Relaxed structures from a DFT study of B2H6 adsorbed on fluorinated α-Al2O3(0001), with 15.3 bridging F per nm²

They can include metastable forms and reference structures, such as a clean host or a free molecule. Learned potentials proposed many of the starting structures, and made any amorphous part.

The free adsorbate (B2H6), relaxed in r2SCAN+rVV10:
8
B2H6
B -0.444 -0.505 -0.563
H -0.269 -0.362 -1.729
H 0.72 -0.66 0.024
H -1.203 -1.313 -0.137
B 0.443 0.504 0.564
H 0.266 0.359 1.729
H -0.718 0.663 -0.029
H 1.204 1.313 0.141

A slab (Al42B2F42H6O42), relaxed in r2SCAN+rVV10 with the first 28 atoms held:
134
Lattice="12.5758 0 0 -6.2879 10.891 0 0 0 27" pbc="T T F"
F 10.91 0.639 5
F 1.387 1.123 5.001
F 3.873 1.349 5.001
F 6.419 2.195 5.001
F 9.472 2.679 5
F -0.618 2.905 5
F 1.928 3.751 5
F 4.981 4.235 5
F 7.466 4.461 5
F -2.563 5.307 5
F 0.489 5.791 5
F 2.975 6.017 5
F 5.521 6.863 5
F -4.002 7.347 5
F -1.516 7.573 5
F 1.03 8.419 5.001
F 4.082 8.903 5
F 6.568 9.129 5
F -3.462 9.975 5
F -0.409 10.459 5
F 2.077 10.684 5
Al 5.391 1.038 5.824
Al 0.899 2.593 5.824
Al 8.984 4.149 5.824
Al 4.492 5.705 5.824
Al 0.001 7.261 5.824
Al -4.49 8.817 5.824
Al 3.594 10.373 5.824
Al 2.696 0.519 6.153
Al 10.78 2.075 6.153
Al 6.289 3.631 6.153
Al 1.797 5.186 6.152
Al -2.694 6.742 6.152
Al 5.391 8.298 6.152
Al 0.899 9.854 6.153
O 4.28 0.076 7.066
O 6.778 0.556 7.066
O 9.605 0.924 7.066
O -0.212 1.632 7.066
O 2.287 2.112 7.066
O 5.114 2.48 7.066
O 7.873 3.188 7.066
O 10.371 3.668 7.066
O 0.622 4.036 7.066
O 3.381 4.744 7.066
O 5.88 5.224 7.066
O 8.706 5.592 7.066
O -1.11 6.3 7.066
O 1.389 6.779 7.066
O 4.215 7.147 7.066
O 6.975 7.856 7.066
O -3.103 8.336 7.066
O -0.276 8.703 7.066
O 2.483 9.412 7.066
O 4.982 9.892 7.066
O -4.767 10.259 7.066
Al 0.001 0 7.882
Al 8.085 1.556 7.881
Al 3.594 3.112 7.88
Al -0.898 4.668 7.881
Al 7.187 6.224 7.881
Al 2.696 7.779 7.881
Al -1.795 9.335 7.881
Al 5.39 1.037 8.425
Al 0.898 2.594 8.425
Al 8.984 4.149 8.425
Al 4.492 5.705 8.425
Al 0.001 7.26 8.425
Al -4.49 8.817 8.426
Al 3.594 10.373 8.426
O 8.362 0.113 9.242
O 11.189 0.482 9.242
O 1.113 0.962 9.241
O 3.87 1.669 9.24
O 6.697 2.038 9.241
O 9.197 2.517 9.242
O -0.621 3.224 9.242
O 2.205 3.595 9.241
O 4.705 4.073 9.241
O 7.464 4.78 9.241
O -2.286 5.15 9.241
O 0.214 5.629 9.241
O 2.972 6.336 9.242
O 5.799 6.706 9.242
O 8.299 7.184 9.242
O -1.52 7.891 9.241
O 1.308 8.261 9.24
O 3.808 8.741 9.242
O 6.566 9.448 9.242
O -3.183 9.818 9.242
O -0.684 10.296 9.24
Al 2.695 0.519 10.16
Al 10.78 2.074 10.164
Al 6.29 3.631 10.159
Al 1.797 5.187 10.163
Al -2.694 6.742 10.163
Al 5.391 8.298 10.163
Al 0.899 9.852 10.159
Al 0.002 0 10.477
Al 8.087 1.556 10.476
Al 3.591 3.114 10.474
Al -0.898 4.668 10.477
Al 7.187 6.223 10.477
Al 2.696 7.78 10.477
Al -1.795 9.333 10.476
F 7.051 0.402 11.306
F 9.6 1.242 11.311
F -0.484 1.469 11.311
F 2.568 1.956 11.311
F 5.108 2.794 11.306
F 7.595 3.022 11.311
F -1.927 3.512 11.31
F 0.618 4.354 11.31
F 3.109 4.581 11.31
F 6.157 5.066 11.308
F 8.701 5.909 11.31
F -1.383 6.136 11.31
F 1.666 6.625 11.31
F 4.21 7.466 11.311
F 6.701 7.692 11.311
F -2.825 8.181 11.31
F -0.28 9.021 11.308
F 2.209 9.25 11.309
F 5.261 9.736 11.311
F -4.769 10.578 11.309
F -2.276 10.807 11.307
H 5.41 1.159 13.236
H 7.214 1.46 14.125
H -1.036 10.199 14.062
B 4.88 0.431 14.188
B 6.058 1.723 14.226
H 3.726 0.701 14.285
H 5.681 2.844 14.348
H 5.538 0.986 15.182

A slab (Al42B2F42H6O42), relaxed in r2SCAN+rVV10 with the first 28 atoms held:
134
Lattice="12.5758 0 0 -6.2879 10.891 0 0 0 27" pbc="T T F"
F 10.91 0.639 5
F 1.387 1.123 5.001
F 3.873 1.349 5.001
F 6.419 2.195 5.001
F 9.472 2.679 5
F -0.618 2.905 5
F 1.928 3.751 5
F 4.981 4.235 5
F 7.466 4.461 5
F -2.563 5.307 5
F 0.489 5.791 5
F 2.975 6.017 5
F 5.521 6.863 5
F -4.002 7.347 5
F -1.516 7.573 5
F 1.03 8.419 5.001
F 4.082 8.903 5
F 6.568 9.129 5
F -3.462 9.975 5
F -0.409 10.459 5
F 2.077 10.684 5
Al 5.391 1.038 5.824
Al 0.899 2.593 5.824
Al 8.984 4.149 5.824
Al 4.492 5.705 5.824
Al 0.001 7.261 5.824
Al -4.49 8.817 5.824
Al 3.594 10.373 5.824
Al 2.696 0.519 6.153
Al 10.78 2.075 6.153
Al 6.289 3.631 6.153
Al 1.797 5.186 6.153
Al -2.694 6.742 6.153
Al 5.391 8.298 6.153
Al 0.899 9.854 6.153
O 4.28 0.076 7.066
O 6.778 0.556 7.066
O 9.605 0.924 7.066
O -0.211 1.632 7.066
O 2.287 2.112 7.066
O 5.113 2.48 7.066
O 7.873 3.188 7.066
O 10.371 3.668 7.066
O 0.622 4.036 7.066
O 3.382 4.744 7.066
O 5.88 5.224 7.066
O 8.706 5.592 7.066
O -1.11 6.3 7.066
O 1.389 6.779 7.066
O 4.215 7.147 7.066
O 6.975 7.855 7.066
O -3.103 8.336 7.066
O -0.276 8.703 7.066
O 2.484 9.411 7.066
O 4.982 9.891 7.066
O -4.768 10.259 7.066
Al 0.001 0 7.882
Al 8.086 1.556 7.882
Al 3.594 3.112 7.88
Al -0.897 4.668 7.882
Al 7.187 6.224 7.881
Al 2.696 7.779 7.882
Al -1.796 9.335 7.882
Al 5.39 1.037 8.425
Al 0.899 2.593 8.426
Al 8.984 4.149 8.426
Al 4.493 5.705 8.425
Al 0.001 7.261 8.426
Al -4.49 8.817 8.426
Al 3.594 10.372 8.427
O 8.362 0.113 9.243
O 11.188 0.482 9.243
O 1.113 0.961 9.243
O 3.871 1.668 9.243
O 6.697 2.038 9.242
O 9.197 2.517 9.243
O -0.621 3.224 9.242
O 2.206 3.594 9.242
O 4.706 4.072 9.241
O 7.463 4.781 9.242
O -2.285 5.15 9.243
O 0.214 5.629 9.241
O 2.972 6.336 9.241
O 5.799 6.706 9.242
O 8.3 7.185 9.242
O -1.519 7.892 9.242
O 1.308 8.262 9.243
O 3.807 8.74 9.244
O 6.565 9.448 9.242
O -3.184 9.818 9.243
O -0.684 10.296 9.243
Al 2.695 0.518 10.165
Al 10.78 2.075 10.165
Al 6.289 3.629 10.16
Al 1.796 5.187 10.16
Al -2.693 6.742 10.165
Al 5.391 8.298 10.163
Al 0.899 9.854 10.165
Al 0 -0.001 10.478
Al 8.085 1.556 10.478
Al 3.594 3.109 10.475
Al -0.897 4.667 10.478
Al 7.19 6.226 10.476
Al 2.695 7.779 10.478
Al -1.796 9.335 10.478
F 7.056 0.401 11.312
F 9.599 1.243 11.312
F -0.485 1.468 11.312
F 2.565 1.958 11.312
F 5.108 2.804 11.313
F 7.598 3.026 11.31
F -1.926 3.512 11.312
F 0.62 4.354 11.309
F 3.112 4.584 11.306
F 6.156 5.071 11.308
F 8.702 5.909 11.311
F -1.382 6.136 11.311
F 1.666 6.623 11.308
F 4.211 7.461 11.311
F 6.701 7.692 11.311
F -2.824 8.18 11.312
F -0.281 9.022 11.312
F 2.21 9.247 11.312
F 5.259 9.735 11.311
F -4.773 10.578 11.312
F -2.282 10.804 11.312
H 4.56 5.392 13.251
H 2.932 6.297 14.063
H 5.818 6.739 14.102
B 3.665 5.371 14.207
B 5.393 5.635 14.232
H 3.253 4.262 14.331
H 6.114 4.7 14.37
H 4.496 5.634 15.191

A slab (Al42B2F42H6O42), relaxed in r2SCAN+rVV10 with the first 28 atoms held:
134
Lattice="12.5758 0 0 -6.2879 10.891 0 0 0 27" pbc="T T F"
F 10.91 0.639 5
F 1.387 1.123 5.001
F 3.873 1.349 5.001
F 6.419 2.195 5.001
F 9.472 2.679 5
F -0.618 2.905 5
F 1.928 3.751 5
F 4.981 4.235 5
F 7.466 4.461 5
F -2.563 5.307 5
F 0.489 5.791 5
F 2.975 6.017 5
F 5.521 6.863 5
F -4.002 7.347 5
F -1.516 7.573 5
F 1.03 8.419 5.001
F 4.082 8.903 5
F 6.568 9.129 5
F -3.462 9.975 5
F -0.409 10.459 5
F 2.077 10.684 5
Al 5.391 1.038 5.824
Al 0.899 2.593 5.824
Al 8.984 4.149 5.824
Al 4.492 5.705 5.824
Al 0.001 7.261 5.824
Al -4.49 8.817 5.824
Al 3.594 10.373 5.824
Al 2.696 0.519 6.153
Al 10.78 2.074 6.153
Al 6.289 3.631 6.153
Al 1.797 5.186 6.153
Al -2.694 6.742 6.152
Al 5.39 8.298 6.152
Al 0.899 9.854 6.153
O 4.28 0.076 7.066
O 6.778 0.556 7.066
O 9.605 0.924 7.066
O -0.212 1.632 7.066
O 2.287 2.112 7.066
O 5.113 2.481 7.066
O 7.873 3.188 7.066
O 10.371 3.668 7.065
O 0.622 4.036 7.066
O 3.381 4.744 7.066
O 5.88 5.224 7.066
O 8.706 5.591 7.065
O -1.11 6.3 7.065
O 1.389 6.779 7.066
O 4.215 7.147 7.066
O 6.975 7.855 7.066
O -3.103 8.335 7.065
O -0.276 8.703 7.066
O 2.483 9.412 7.066
O 4.982 9.892 7.066
O -4.767 10.259 7.066
Al 0.001 0 7.882
Al 8.085 1.556 7.882
Al 3.594 3.112 7.881
Al -0.897 4.668 7.88
Al 7.187 6.224 7.882
Al 2.696 7.78 7.881
Al -1.796 9.335 7.881
Al 5.391 1.037 8.426
Al 0.899 2.593 8.425
Al 8.983 4.149 8.425
Al 4.493 5.705 8.425
Al 0.001 7.261 8.425
Al -4.491 8.816 8.425
Al 3.594 10.373 8.426
O 8.362 0.113 9.242
O 11.189 0.483 9.244
O 1.112 0.961 9.24
O 3.87 1.669 9.241
O 6.697 2.038 9.242
O 9.197 2.518 9.242
O -0.621 3.225 9.241
O 2.206 3.594 9.241
O 4.705 4.073 9.243
O 7.463 4.78 9.242
O -2.287 5.151 9.241
O 0.214 5.629 9.241
O 2.972 6.336 9.241
O 5.799 6.706 9.242
O 8.298 7.185 9.242
O -1.519 7.892 9.242
O 1.307 8.261 9.242
O 3.807 8.74 9.242
O 6.565 9.448 9.242
O -3.184 9.817 9.24
O -0.684 10.296 9.242
Al 2.695 0.516 10.159
Al 10.78 2.075 10.163
Al 6.289 3.63 10.165
Al 1.798 5.187 10.159
Al -2.695 6.744 10.163
Al 5.39 8.298 10.164
Al 0.899 9.854 10.164
Al 8.086 1.556 10.477
Al 3.595 3.111 10.476
Al -0.901 4.669 10.473
Al 7.186 6.223 10.477
Al 2.695 7.779 10.477
Al -1.795 9.336 10.477
Al -6.287 10.89 10.478
F 7.057 0.401 11.311
F 9.602 1.243 11.311
F -0.48 1.472 11.311
F 2.558 1.956 11.302
F 5.108 2.797 11.31
F 7.6 3.024 11.311
F -1.925 3.513 11.311
F 0.615 4.352 11.307
F 3.101 4.576 11.313
F 6.158 5.068 11.311
F 8.702 5.91 11.311
F -1.383 6.136 11.31
F 1.665 6.622 11.309
F 4.21 7.465 11.311
F 6.701 7.692 11.311
F -2.825 8.181 11.311
F -0.281 9.022 11.311
F 2.209 9.247 11.311
F 5.26 9.736 11.312
F -4.771 10.576 11.308
F -2.282 10.806 11.308
H 1.142 2.864 13.245
H 3.013 3.025 14.031
H 0.926 1.011 14.06
B 0.627 2.152 14.216
B 1.887 3.366 14.2
H -0.5 2.49 14.383
H 1.595 4.509 14.351
H 1.367 2.661 15.178

A slab (Al42B2F42H6O42), relaxed in r2SCAN+rVV10 with the first 28 atoms held:
134
Lattice="12.5758 0 0 -6.2879 10.891 0 0 0 27" pbc="T T F"
F 10.91 0.639 5
F 1.387 1.123 5.001
F 3.873 1.349 5.001
F 6.419 2.195 5.001
F 9.472 2.679 5
F -0.618 2.905 5
F 1.928 3.751 5
F 4.981 4.235 5
F 7.466 4.461 5
F -2.563 5.307 5
F 0.489 5.791 5
F 2.975 6.017 5
F 5.521 6.863 5
F -4.002 7.347 5
F -1.516 7.573 5
F 1.03 8.419 5.001
F 4.082 8.903 5
F 6.568 9.129 5
F -3.462 9.975 5
F -0.409 10.459 5
F 2.077 10.684 5
Al 5.391 1.038 5.824
Al 0.899 2.593 5.824
Al 8.984 4.149 5.824
Al 4.492 5.705 5.824
Al 0.001 7.261 5.824
Al -4.49 8.817 5.824
Al 3.594 10.373 5.824
Al 2.696 0.519 6.153
Al 10.78 2.075 6.152
Al 6.289 3.631 6.153
Al 1.797 5.186 6.152
Al -2.694 6.742 6.152
Al 5.39 8.298 6.152
Al 0.899 9.854 6.153
O 4.28 0.076 7.066
O 6.778 0.556 7.066
O 9.605 0.924 7.066
O -0.212 1.632 7.066
O 2.287 2.112 7.066
O 5.113 2.48 7.066
O 7.873 3.188 7.066
O 10.371 3.668 7.066
O 0.622 4.036 7.066
O 3.381 4.744 7.066
O 5.88 5.224 7.065
O 8.707 5.592 7.065
O -1.11 6.3 7.066
O 1.389 6.78 7.066
O 4.215 7.148 7.066
O 6.975 7.856 7.065
O -3.103 8.336 7.066
O -0.276 8.703 7.066
O 2.483 9.412 7.066
O 4.982 9.891 7.066
O -4.767 10.259 7.066
Al 0.001 0 7.881
Al 8.085 1.556 7.881
Al 3.594 3.112 7.881
Al -0.897 4.668 7.881
Al 7.187 6.224 7.879
Al 2.696 7.779 7.881
Al -1.795 9.335 7.881
Al 5.39 1.037 8.426
Al 0.899 2.593 8.426
Al 8.984 4.149 8.426
Al 4.492 5.705 8.425
Al 0.001 7.261 8.425
Al -4.49 8.817 8.425
Al 3.594 10.373 8.426
O 8.362 0.113 9.242
O 11.189 0.482 9.242
O 1.112 0.961 9.242
O 3.87 1.669 9.242
O 6.697 2.038 9.241
O 9.197 2.517 9.242
O -0.621 3.224 9.242
O 2.206 3.594 9.242
O 4.706 4.073 9.241
O 7.463 4.78 9.241
O -2.285 5.15 9.242
O 0.214 5.629 9.24
O 2.972 6.337 9.24
O 5.799 6.706 9.24
O 8.299 7.185 9.242
O -1.519 7.892 9.242
O 1.307 8.262 9.241
O 3.807 8.74 9.242
O 6.566 9.447 9.242
O -3.184 9.818 9.242
O -0.684 10.296 9.242
Al 2.695 0.519 10.164
Al 10.78 2.075 10.164
Al 6.289 3.629 10.159
Al 1.796 5.187 10.16
Al -2.693 6.742 10.163
Al 5.391 8.299 10.16
Al 0.899 9.855 10.164
Al 0 0 10.477
Al 8.085 1.557 10.477
Al 3.594 3.111 10.477
Al -0.897 4.667 10.477
Al 7.19 6.225 10.473
Al 2.693 7.78 10.476
Al -1.796 9.336 10.477
F 7.056 0.402 11.31
F 9.6 1.243 11.311
F -0.485 1.468 11.311
F 2.565 1.958 11.311
F 5.109 2.801 11.31
F 7.599 3.027 11.309
F -1.926 3.513 11.311
F 0.619 4.354 11.309
F 3.111 4.585 11.307
F 6.156 5.071 11.307
F 8.702 5.91 11.31
F -1.382 6.136 11.31
F 1.664 6.624 11.307
F 4.21 7.46 11.307
F 6.698 7.689 11.312
F -2.825 8.18 11.31
F -0.281 9.022 11.31
F 2.21 9.248 11.31
F 5.259 9.734 11.31
F -4.773 10.577 11.311
F -2.282 10.804 11.311
H 4.649 5.699 13.251
H 2.999 6.612 14.01
H 4.107 3.921 14.074
B 4.831 4.851 14.234
B 4.165 6.469 14.195
H 5.997 4.711 14.416
H 4.892 7.396 14.353
H 4.337 5.616 15.182
